Relaxed structures: Cmcm TiSi2(021) on Fm-3m HfO2(110)

2 cells of TiSi2(021) on 3 of HfO2(110), with [100] along [1-10]; the film is strained by +1.1% and −1.0% in the plane and −0.1% along its normal. The learned potential PET-MAD placed the film on the substrate, for up to three pairs of terminations. DFT then relaxed up to 6 Å on each side of the interface, with the rest of the substrate held and the rest of the film rigid, and the same atoms of each slab alone.

The strained slab of Cmcm TiSi2(021) alone (32 Si and 16 Ti atoms), relaxed in r2SCAN+rVV10:
48
Lattice="3.5624 0 0 0 15.1138 0 0 0 25.6" pbc="T T F"
Si 1.788 3.211 6.959
Si 0.006 10.768 6.959
Si 1.788 6.6 7.246
Si 0.006 14.157 7.246
Ti 0.006 1.583 7.964
Ti 1.788 9.14 7.964
Ti 0.006 4.745 8.258
Ti 1.788 12.302 8.258
Si 0.006 7.325 8.745
Si 1.788 14.882 8.745
Si 1.788 2.95 9.254
Si 0.006 10.507 9.254
Si 1.788 5.183 10.041
Si 0.006 12.74 10.041
Si 0.007 0.63 10.42
Si 1.788 8.186 10.42
Ti 0.006 3.204 11.092
Ti 1.788 10.761 11.092
Ti 0.006 6.446 11.38
Ti 1.788 14.002 11.38
Si 1.788 1.447 11.988
Si 0.007 9.004 11.988
Si 1.787 4.543 12.385
Si 0.006 12.1 12.385
Si 1.788 6.76 13.22
Si 0.006 14.317 13.22
Si 0.007 2.296 13.585
Si 1.788 9.853 13.585
Ti 0.005 4.832 14.202
Ti 1.786 12.389 14.202
Ti 1.788 0.535 14.474
Ti 0.007 8.092 14.474
Si 1.789 3.083 15.137
Si 0.007 10.64 15.137
Si 1.785 6.104 15.544
Si 0.004 13.661 15.544
Si 0.007 0.787 16.328
Si 1.788 8.344 16.328
Si 0.008 3.947 16.763
Si 1.789 11.504 16.763
Ti 0.005 6.522 17.353
Ti 1.786 14.079 17.353
Ti 1.788 2.151 17.598
Ti 0.007 9.707 17.598
Si 1.788 4.672 18.263
Si 0.006 12.229 18.263
Si 0.007 0.556 18.639
Si 1.788 8.113 18.639
